Relaxed structures: amorphous SiO2/HfO2 with an oxide layer of 50% Ac and 50% Pm

Each slab has the added oxide between SiO2 below and HfO2 above. Learned potentials melted, quenched and relaxed it. DFT then relaxed only its middle, for up to 12 steps.

A slab (Ac4Hf24O108Pm4Si24), relaxed in r2SCAN:
164
Lattice="10.5 0 0 0 10.5 0 0 0 30" pbc="T T F"
O 7.371 4.934 5.421
O 4.651 5.591 5.393
O 2.756 3.813 5.629
O 6.246 7.569 5.607
O 1.428 1.684 5.668
O 9.384 2.866 5.663
O 9.777 0.232 5.932
Si 6.162 5.963 5.91
O 4.251 1.66 6.095
Si 10.389 1.69 6.236
Si 8.045 3.649 6.249
Si 3.29 5.213 6.211
O 2.093 6.323 6.224
O 6.211 10.37 6.234
Si 2.782 2.344 6.317
O 6.855 2.518 6.272
O 8.3 8.687 6.381
O 0.492 8.458 6.571
Si 6.706 8.83 6.553
Si 5.757 1.38 6.708
Si 9.676 9.382 6.816
Si 1.117 7.121 7.262
O 6.214 5.723 7.515
O 8.59 4.231 7.689
O 3.717 4.89 7.742
O 10.267 6.33 7.748
O 10.495 1.789 7.868
O 2.528 2.356 7.936
O 6.161 8.542 8.05
O 5.701 1.542 8.321
O 9.468 9.701 8.387
Si 9.78 4.975 8.514
Si 5.046 5.304 8.547
O 2.06 7.514 8.534
O 0.676 4.146 8.553
Si 1.121 2.605 8.71
O 5.602 4.068 9.377
O 4.719 6.621 9.398
Si 5.272 8.153 9.381
O 3.925 9.111 9.429
Si 5.787 2.497 9.603
O 1.196 9.988 9.603
Si 2.317 8.719 9.707
Si 10.073 10.423 9.745
O 9.232 4.413 9.995
O 9.674 1.564 10.189
O 1.673 2.192 10.181
O 7.253 2.32 10.236
O 4.589 1.984 10.587
Si 8.733 2.903 10.617
O 6.229 8.142 10.705
O 9.318 9.637 10.923
Si 3.066 2.616 10.959
O 3.107 4.187 10.996
O 2.209 8.167 11.19
Ac 1.67 5.878 11.997
O 7.683 6.057 12.012
O 8.531 3.395 12.146
Si 6.741 7.406 12.119
O 2.953 1.695 12.346
Si 9.212 9.158 12.476
O 7.687 8.623 12.706
O 10.405 8.174 12.808
Si 8.557 4.907 12.893
Ac 5.371 0.635 13.14
O 10.119 5.223 13.065
O 5.497 7.232 13.116
O 9.393 0.005 13.415
Pm 1.616 9.435 13.601
O 2.309 3.918 13.677
Si 2.735 2.388 13.861
O 2.461 7.106 13.926
O 3.995 9.476 14.021
O 7.845 4.736 14.329
O 7.257 1.32 14.423
O 1.559 1.465 14.519
O 4.17 2.151 14.608
Hf 4.183 7.604 14.665
Si 8.542 0.353 14.809
O 8.004 9.487 15.405
Ac 0.932 4.656 15.541
O 0.87 9.528 15.678
O 9.405 1.329 15.794
Pm 7.568 3.193 15.884
O 5.471 6.522 15.894
O 10.365 6.747 15.866
Ac 7.968 7.377 16.359
O 3.085 8.067 16.428
Hf 0.881 0.962 16.484
O 3.335 4.945 16.466
O 5.718 4.054 16.932
O 9.285 4.208 16.896
Si 4.809 5.441 16.941
O 2.84 0.46 17.029
Hf 0.935 7.941 16.967
O 1.422 2.816 17.15
Pm 3.74 2.631 17.213
O 5.6 9.343 17.252
O 9.731 8.643 17.675
Hf 3.656 9.351 17.826
O 0.486 0.536 18.434
O 0.808 6.083 18.436
O 4.796 6.158 18.405
O 4.935 1.114 18.598
O 8.246 6.154 18.632
O 7.996 0.826 18.729
Hf 9.723 4.881 18.683
O 1.987 8.413 18.839
Hf 6.288 10.137 18.97
Hf 9.53 9.948 19.225
O 3.293 3.144 19.439
O 7.686 8.771 19.442
O 4.718 8.839 19.66
O 9.62 3.235 19.776
Pm 1.288 2.006 20.018
O 6.433 3.18 20.218
Hf 4.706 6.94 20.207
Hf 1.159 7.136 20.212
Hf 4.678 2.093 20.372
Hf 8.034 2.102 20.38
Hf 8.297 7.154 20.394
O 10.059 8.408 20.444
O 9.966 5.883 20.731
O 6.398 0.632 20.837
O 9.78 0.724 20.831
O 2.906 6.236 20.782
O 6.481 6.293 20.833
O 3.044 0.843 20.85
O 1.19 1.962 22.471
O 4.684 1.96 22.465
O 8.193 1.964 22.463
O 1.19 7.211 22.467
O 4.688 7.211 22.467
O 8.191 7.214 22.465
O 1.188 4.689 22.661
O 4.685 4.69 22.656
O 8.187 4.692 22.657
O 1.191 9.937 22.659
O 4.686 9.94 22.663
O 8.19 9.944 22.659
Hf 6.438 0.557 22.95
Hf 2.938 0.558 22.956
Hf 9.941 0.56 22.951
Hf 2.937 5.809 22.952
Hf 6.437 5.809 22.95
Hf 9.937 5.808 22.95
Hf 4.686 3.223 24.046
Hf 8.188 3.222 24.045
Hf 1.188 8.473 24.05
Hf 8.189 8.475 24.047
Hf 1.188 3.224 24.052
Hf 4.688 8.472 24.051
O 2.939 1.935 24.425
O 6.439 1.933 24.416
O 9.938 1.934 24.422
O 2.938 7.184 24.422
O 6.439 7.184 24.419
O 9.938 7.185 24.419
O 2.938 4.376 24.478
O 6.435 4.373 24.472
O 9.935 4.375 24.476
O 2.937 9.625 24.483
O 6.438 9.625 24.476
O 9.939 9.627 24.476

A slab (Ac4Hf24O108Pm4Si24), relaxed in r2SCAN:
164
Lattice="10.5 0 0 0 10.5 0 0 0 30" pbc="T T F"
O 0.847 8.879 5.311
O 0.932 1.259 5.526
O 0.265 6.257 5.637
O 2.784 7.264 5.653
Si 1.23 7.497 6.081
O 1.045 3.868 6.231
Si 0.783 10.255 6.162
O 8.918 4.305 6.3
O 5.348 8.243 6.263
O 4.71 5.647 6.39
Si 10.377 4.962 6.544
Si 4.135 7.156 6.51
Si 1.398 2.364 6.655
O 9.794 10.191 6.758
O 8.168 1.87 6.881
O 4.761 0.127 7.047
O 2.973 2.084 6.957
O 6.418 3.913 7.078
O 2.071 10.156 7.18
Si 7.937 3.423 7.255
Si 5.804 9.42 7.331
O 7.31 9.97 7.263
Si 8.584 0.428 7.505
Si 3.33 0.616 7.586
Si 5.347 4.935 7.706
O 1.03 7.616 7.71
O 0.608 2.029 8.036
O 10.328 5.417 8.107
O 3.703 7.353 8.069
O 4.253 4.157 8.615
O 5.888 6.121 8.728
O 8.192 3.64 8.828
O 5.713 8.797 8.835
Si 0.256 6.779 8.875
O 9.165 0.664 9.027
Si 4.938 7.411 9.125
O 3.46 0.611 9.194
O 9.56 8.089 9.174
O 1.81 3.829 9.461
Si 0.774 2.583 9.578
Si 9.623 9.581 9.891
Si 3.347 4.05 9.955
O 0.884 6.557 10.302
O 9.982 2.951 10.426
Si 8.392 3.308 10.4
O 1.452 1.46 10.529
Si 3.06 1.262 10.6
O 7.442 1.962 10.697
O 4.59 7.493 10.671
O 3.785 2.704 10.758
O 0.547 9.296 10.788
O 3.362 5.286 10.964
O 8.588 9.913 11.124
Si 0.919 7.76 11.43
O 8.219 4.44 11.508
Si 7.642 0.682 11.647
Si 3.75 6.656 11.784
O 3.39 0.349 11.858
O 2.404 7.603 12.018
O 6.333 10.438 12.225
O 10.224 7.531 12.469
O 8.621 1.217 12.843
O 4.538 6.356 13.11
Pm 9.552 5.215 13.191
Pm 10.11 9.83 13.376
Si 3.191 0.267 13.455
O 10.209 3.101 13.81
Si 6.007 9.928 13.775
O 1.752 10.184 13.904
O 4.369 9.731 13.952
Si 8.901 2.166 14.197
O 3.4 1.638 14.291
O 6.69 8.589 14.332
O 0.813 6.258 14.601
O 6.536 0.644 14.694
O 7.745 3.154 14.742
O 9.605 8.583 15.098
O 9.479 1.003 15.169
Ac 5.565 6.416 15.243
O 8.847 6.095 15.285
Si 10.17 7.094 15.437
Pm 1.425 2.417 15.5
Pm 5.261 2.404 15.578
O 3.201 4.046 15.825
O 3.436 7.054 16.001
O 0.512 4.212 16.429
Hf 2.038 5.586 16.379
Ac 2.922 9.351 16.479
Ac 7.73 9.738 16.528
O 1.283 0.591 16.811
O 0.537 7.341 16.789
O 5.222 0.6 16.97
O 6.079 4.026 16.965
Ac 8.748 4.16 17.068
O 6.279 7.822 17.133
O 9.183 1.902 18.385
O 2.017 6.055 18.391
O 9.475 9.193 18.544
O 9.523 6.019 18.59
O 1.573 9.223 18.614
Hf 0.479 0.675 18.666
O 1.347 2.395 18.743
O 4.109 2.419 18.702
O 4.171 9.272 18.701
O 4.754 5.868 18.815
Hf 5.496 3.937 18.936
Hf 0.487 7.468 18.882
Hf 5.256 0.659 18.981
Hf 5.576 7.732 19.011
O 6.784 9.765 19.16
O 7.432 4.389 19.367
O 6.548 2.076 19.619
O 7.209 7.37 20.101
Hf 8.445 2.387 20.188
Hf 2.664 2.472 20.232
Hf 3.035 5.805 20.226
Hf 8.406 9.185 20.222
Hf 8.549 5.794 20.284
Hf 2.828 9.297 20.32
O 1.688 0.533 20.392
O 1.908 4.249 20.548
O 1.805 7.491 20.486
O 4.254 0.484 20.724
O 9.312 0.544 20.661
O 4.453 4.111 20.723
O 9.692 7.586 20.701
O 4.35 7.653 20.739
O 9.498 4.019 20.782
O 3.15 2.323 22.39
O 8.397 2.321 22.386
O 3.144 5.815 22.392
O 8.394 5.815 22.394
O 3.148 9.314 22.393
O 8.396 9.312 22.392
O 0.422 2.317 22.587
O 5.673 2.316 22.582
O 0.42 5.816 22.595
O 5.671 5.815 22.589
O 0.422 9.314 22.59
O 5.672 9.315 22.587
Hf 4.56 0.566 22.876
Hf 9.81 0.566 22.873
Hf 4.556 4.065 22.875
Hf 9.807 4.066 22.879
Hf 4.557 7.563 22.876
Hf 9.807 7.565 22.882
Hf 1.894 2.316 23.974
Hf 7.144 2.316 23.971
Hf 1.893 5.814 23.979
Hf 7.142 5.814 23.977
Hf 1.893 9.314 23.977
Hf 7.142 9.314 23.975
O 3.187 0.568 24.346
O 8.436 0.568 24.341
O 3.185 4.065 24.348
O 3.184 7.565 24.347
O 0.747 0.567 24.4
O 5.997 0.567 24.4
O 0.744 4.064 24.406
O 5.995 4.064 24.4
O 8.436 4.064 24.351
O 0.744 7.567 24.41
O 5.994 7.566 24.403
O 8.434 7.565 24.352
